Relaxed surfaces of FePd (I41/amd)

Miller indices refer to the conventional cell with roughly a = 3.8 Å, c = 7.7 Å. A slab's termination, or an adsorbate's site, needn't be the most stable one. Unless it was free, the lattice is the bulk crystal's, which may come from another functional.

A (112) slab (10 Fe and 10 Pd atoms, net moment 35.5 μB), relaxed in r2SCAN:
20
Lattice="4.7184 0 0 0 5.3123 0 0 0 23.0612" pbc="T T F"
Pd 3.88 1.391 7.118
Pd 1.52 5.249 7.118
Fe 1.553 2.581 7.259
Fe 3.912 4.06 7.259
Fe 4.688 0.006 9.254
Fe 2.329 1.322 9.254
Pd 4.67 2.661 9.368
Pd 2.311 3.98 9.368
Pd 3.223 0.007 11.531
Pd 0.864 1.321 11.531
Fe 3.223 2.639 11.531
Fe 0.864 4.001 11.531
Pd 1.776 2.661 13.693
Pd 4.136 3.98 13.693
Fe 1.758 0.006 13.807
Fe 4.117 1.322 13.807
Fe 0.175 2.581 15.802
Fe 2.534 4.06 15.802
Pd 2.567 1.391 15.943
Pd 0.208 5.249 15.943

A (101) slab (8 Fe and 8 Pd atoms, net moment 28.4 μB), relaxed in r2SCAN:
16
Lattice="3.7564 0 0 -1.8782 4.3284 0 0 0 26.9712" pbc="T T F"
Fe 1.878 1.873 7.404
Pd 0 3.557 7.93
Pd 0 0.969 8.832
Fe 1.878 2.757 9.649
Fe 1.878 0.129 10.498
Pd 0 1.899 11.364
Pd 1.878 3.663 12.213
Fe 1.878 1.1 13.079
Fe 0 2.793 13.892
Pd 0 0.231 14.758
Pd 1.878 1.995 15.607
Fe 0 3.764 16.474
Fe 0 1.137 17.322
Pd 1.878 2.925 18.139
Pd 1.878 0.336 19.041
Fe 0 2.02 19.567

A (001) slab (6 Fe and 6 Pd atoms, net moment 21.5 μB), relaxed in r2SCAN:
12
Lattice="3.7564 0 0 0 3.7564 0 0 0 24.0293" pbc="T T F"
Pd 1.878 0 7.149
Fe 0 1.878 7.275
Fe 1.878 1.878 9.034
Pd 0 0 9.103
Fe 1.878 0 11.035
Pd 0 1.878 11.043
Fe 0 0 12.994
Pd 1.878 1.878 12.987
Pd 1.878 0 14.926
Fe 0 1.878 14.995
Fe 1.878 1.878 16.754
Pd 0 0 16.881

A (213) slab (16 Fe and 16 Pd atoms, net moment 56.4 μB), relaxed in r2SCAN:
32
Lattice="4.7184 0 0 1.4953 8.2654 0 0 0 25.215" pbc="T T F"
Fe 2.453 1.39 7.413
Pd 4.747 2.579 7.514
Pd 2.382 3.938 7.886
Fe 4.771 5.043 8.29
Fe 2.415 6.44 8.681
Pd 4.716 7.63 8.782
Pd 0.847 0.692 9.251
Fe 3.244 1.975 9.611
Fe 0.829 3.28 9.909
Pd 3.178 4.529 10.384
Pd 5.537 5.843 10.67
Fe 3.197 7.122 10.943
Fe 4.037 0.132 11.331
Pd 1.689 1.392 11.733
Pd 4.05 2.648 12.117
Fe 1.663 3.962 12.421
Fe 4.152 5.229 12.794
Pd 1.765 6.544 13.098
Pd 4.126 7.799 13.482
Fe 0.282 0.794 13.884
Fe 2.617 2.069 14.272
Pd 4.996 3.348 14.545
Pd 2.637 4.662 14.831
Fe 4.986 5.911 15.306
Fe 2.571 7.216 15.604
Pd 3.472 0.233 15.964
Pd 1.099 1.561 16.433
Fe 3.4 2.752 16.534
Fe 1.043 4.148 16.926
Pd 3.433 5.253 17.329
Pd 5.786 6.612 17.701
Fe 3.362 7.802 17.802
